Relaxed structures: Pnma YF3(111) on F-43m Li2AgSb(110)

1 cell of YF3(111) on 2 of Li2AgSb(110), with [10-1] along [1-1-2]; the film is strained by +4.7% and −1.6% in the plane and −0.9% along its normal. The learned potential PET-MAD placed the film on the substrate, for up to three pairs of terminations. DFT then relaxed up to 6 Å on each side of the interface, with the rest of the substrate held and the rest of the film rigid, and the same atoms of each slab alone.

The interface (20 Ag, 72 F, 40 Li, 20 Sb and 24 Y atoms), relaxed in r2SCAN+rVV10:
176
Lattice="4.6549 6.583 0 -4.6549 6.583 0 0 0 56" pbc="T T F"
Sb 0.001 4.939 7.254
Sb 0.001 11.522 7.254
Li -2.326 3.525 7.351
Li 2.329 3.525 7.351
Li 0.003 1.508 7.586
Li 0.003 8.091 7.586
Ag -2.325 6.361 7.685
Ag 2.329 6.361 7.685
Ag -0.001 3.368 9.681
Li 0.004 6.456 9.704
Sb -2.329 8.28 9.673
Sb 2.326 8.28 9.673
Ag -0.001 9.951 9.681
Li 0.003 13.039 9.704
Li -2.327 4.828 9.842
Li 2.328 4.828 9.842
Li 0 1.646 12.042
Li -2.327 3.291 12.042
Li 2.327 3.291 12.042
Sb 0 4.937 12.042
Ag -2.327 6.583 12.042
Ag 2.327 6.583 12.042
Li 0 8.229 12.042
Sb 0 11.52 12.042
Li 0 0 14.369
Ag 0 3.292 14.369
Li -2.327 4.937 14.369
Li 2.327 4.937 14.369
Li 0 6.583 14.369
Sb -2.327 8.229 14.369
Sb 2.327 8.229 14.369
Ag 0 9.875 14.369
Li 0 1.646 16.697
Li -2.327 3.292 16.697
Li 2.327 3.292 16.697
Sb 0 4.937 16.697
Ag -2.327 6.583 16.697
Ag 2.327 6.583 16.697
Li 0 8.229 16.697
Sb 0 11.52 16.697
Li 0 0 19.024
Ag 0 3.292 19.024
Li -2.327 4.937 19.024
Li 2.327 4.937 19.024
Li 0 6.583 19.024
Sb -2.327 8.229 19.024
Sb 2.327 8.229 19.024
Ag 0 9.875 19.024
Li 0 1.646 21.352
Li -2.327 3.292 21.352
Li 2.327 3.292 21.352
Sb 0 4.937 21.352
Ag -2.327 6.583 21.352
Ag 2.327 6.583 21.352
Li 0 8.229 21.352
Sb 0 11.52 21.352
Li 0 0 23.679
Ag 0 3.292 23.679
Li -2.327 4.937 23.679
Li 2.327 4.937 23.679
Li 0 6.583 23.679
Sb -2.327 8.229 23.679
Sb 2.327 8.229 23.679
Ag 0 9.875 23.679
Li -0.078 1.587 25.763
Ag 2.378 6.476 25.919
Sb 0.076 11.592 25.948
Sb -0.025 4.973 26.031
Li 0.139 7.942 26.021
Li -2.307 9.872 26.012
Li -2.348 3.352 26.134
Ag -2.312 6.695 26.156
Ag -0.075 9.747 27.927
Ag -0.149 2.995 27.987
Li 0.015 0.083 28.171
Li 1.826 4.931 28.285
Sb 2.217 8.113 28.29
Sb -2.349 8.431 28.523
Li -2.617 4.609 29.206
Li -0.202 6.857 29.416
F -4.07 5.826 29.77
F -1.133 5.24 30.118
F 1.605 4.834 30.198
F 0.918 10.108 30.636
Y -1.017 11.134 31.004
F 3.598 6.916 31.19
F 0.59 7.112 31.176
Y -3.515 7.529 31.233
F -0.179 2.784 31.448
Y 2.195 8.592 31.56
F -1.883 9.235 31.934
Y -0.042 5.059 31.994
F -1.745 6.648 32.297
F 0.466 12.014 32.46
F 2.177 5.28 32.576
F -1.944 4.013 32.783
F 0.559 9.204 33.048
F -3.55 8.005 33.462
F 2.902 7.882 33.593
F 0.337 6.614 33.728
Y -1.273 8.174 33.983
F 0.525 4.019 34.12
F -1.179 10.507 34.264
Y 1.055 11.033 34.38
Y 2.127 5.686 34.781
F 4.367 6.234 34.903
F -2.057 6.109 35.028
Y -0.239 1.969 35.18
F -1.857 3.53 35.447
F 0.242 8.874 35.579
F -2.649 8.81 35.66
F 2.55 7.541 36.096
F 0.444 6.119 36.217
F 2.746 4.782 36.734
F 0.986 11.429 36.653
F 0.201 3.557 36.839
Y -1.419 5.112 37.13
F 0.39 0.971 37.261
F -1.356 7.435 37.397
Y 0.871 7.98 37.547
Y -2.684 9.207 37.909
F -0.458 9.75 38.063
F 2.449 9.629 38.198
Y -0.396 12.073 38.328
F 2.638 7.043 38.62
F 0.09 5.817 38.725
F -2.801 5.753 38.806
F 2.398 4.483 39.242
F 0.292 3.061 39.363
F 0.834 8.371 39.799
F -2.061 8.308 39.88
F 0.049 0.499 39.986
Y 3.084 8.637 40.276
F 0.238 11.08 40.408
F -1.508 4.378 40.544
Y 0.719 4.922 40.694
Y -2.837 6.149 41.056
F -0.61 6.693 41.21
F 2.297 6.571 41.344
Y -0.548 9.015 41.474
F 2.486 3.985 41.767
F -0.062 2.759 41.872
F 1.702 9.278 41.952
F -2.409 8.008 42.389
F -4.515 6.587 42.51
F 0.682 5.314 42.946
F -2.213 5.25 43.027
F -0.103 10.608 43.132
Y 2.939 5.564 43.443
F 0.083 8.021 43.567
F 3.025 7.908 43.713
Y 0.6 1.907 43.845
Y 1.646 9.673 44.186
F -0.776 3.657 44.361
F 2.121 3.559 44.497
Y -0.731 5.972 44.648
F -2.289 7.542 44.92
F 1.508 6.269 45.074
F -0.263 12.754 45.103
F -2.533 4.878 45.577
F -0.019 10.055 45.663
F 0.464 2.283 46.068
F 2.3 8.646 46.148
F -0.289 7.526 46.497
F -0.036 5 46.814
Y -1.967 9.063 46.813
F 2.713 4.849 46.961
Y 0.491 11.832 47.086
Y 1.62 6.705 47.227
F -2.788 7.035 47.475
Y -0.935 2.89 47.688
F 3.858 7.018 47.689
F -0.426 9.952 48.142
F -2.433 4.351 48.207
F 1.085 2.997 48.441
F 2.04 8.23 48.718

The strained slab of Pnma YF3(111) alone (72 F and 24 Y atoms), relaxed in r2SCAN+rVV10:
96
Lattice="4.6549 6.583 0 -4.6549 6.583 0 0 0 32" pbc="T T F"
F -4.027 5.92 6.617
F 1.587 4.581 6.899
F 0.461 9.814 7.137
F -1.54 4.21 7.187
F 3.477 7.153 7.643
Y -1.041 11.27 7.631
F 0.819 7.125 7.855
Y -3.594 7.456 8.085
Y 2.195 8.921 8.232
F -0.019 2.731 8.359
Y -0.003 5.097 8.52
F -1.922 9.163 8.508
F -1.688 6.637 8.821
F 2.226 5.31 9.249
F 0.384 12.099 9.167
F -1.953 4.112 9.656
F 0.56 9.29 9.733
F -3.484 7.891 10.235
F 2.95 8.006 10.211
F 0.318 6.625 10.392
Y -1.246 8.192 10.659
F 0.56 4.026 10.808
F -1.198 10.509 10.948
Y 1.032 11.069 11.127
Y 2.088 5.682 11.461
F 4.317 6.258 11.594
F -2.054 6.141 11.736
Y -0.256 2.015 11.87
F -1.88 3.555 12.195
F 0.237 8.909 12.274
F -2.654 8.845 12.355
F 2.545 7.576 12.791
F 0.439 6.154 12.912
F 0.981 11.464 13.348
F 2.741 4.817 13.43
F 0.196 3.592 13.535
Y -1.424 5.147 13.825
F 0.385 1.006 13.957
F -1.361 7.47 14.093
Y 0.866 8.015 14.243
Y -2.689 9.242 14.605
F -0.463 9.785 14.759
F 2.444 9.664 14.893
Y -0.401 12.108 15.024
F 2.633 7.078 15.316
F 0.085 5.852 15.421
F -2.806 5.788 15.502
F 2.393 4.518 15.938
F 0.287 3.096 16.059
F 0.829 8.406 16.495
F -2.066 8.343 16.576
F 0.044 0.534 16.681
Y 3.079 8.672 16.972
F 0.232 11.115 17.103
F -1.513 4.413 17.239
Y 0.714 4.957 17.389
Y -2.841 6.184 17.751
F -0.616 6.728 17.905
F 2.292 6.607 18.04
Y -0.553 9.05 18.17
F 2.481 4.02 18.462
F -0.067 2.794 18.567
F 1.697 9.313 18.648
F -2.414 8.044 19.084
F -4.52 6.622 19.205
F 0.677 5.349 19.641
F -2.219 5.285 19.723
F -0.108 10.643 19.828
Y 2.934 5.599 20.139
F 0.078 8.056 20.262
F 3.02 7.943 20.409
Y 0.595 1.943 20.541
Y 1.641 9.708 20.882
F -0.781 3.692 21.056
F 2.116 3.594 21.193
Y -0.736 6.007 21.344
F -2.294 7.577 21.616
F 4.387 6.206 21.799
F 1.503 6.305 21.769
F -2.538 4.913 22.272
F -0.024 10.09 22.359
F 0.459 2.318 22.764
F 2.295 8.681 22.844
F -0.294 7.561 23.193
F -0.041 5.035 23.51
Y -1.972 9.098 23.509
F 2.708 4.884 23.657
Y 0.486 11.867 23.782
Y 1.615 6.74 23.923
F -2.793 7.07 24.171
Y -0.94 2.925 24.384
F 3.853 7.053 24.384
F -0.431 9.987 24.838
F -2.438 4.386 24.902
F 1.08 3.033 25.136
F 2.035 8.265 25.414
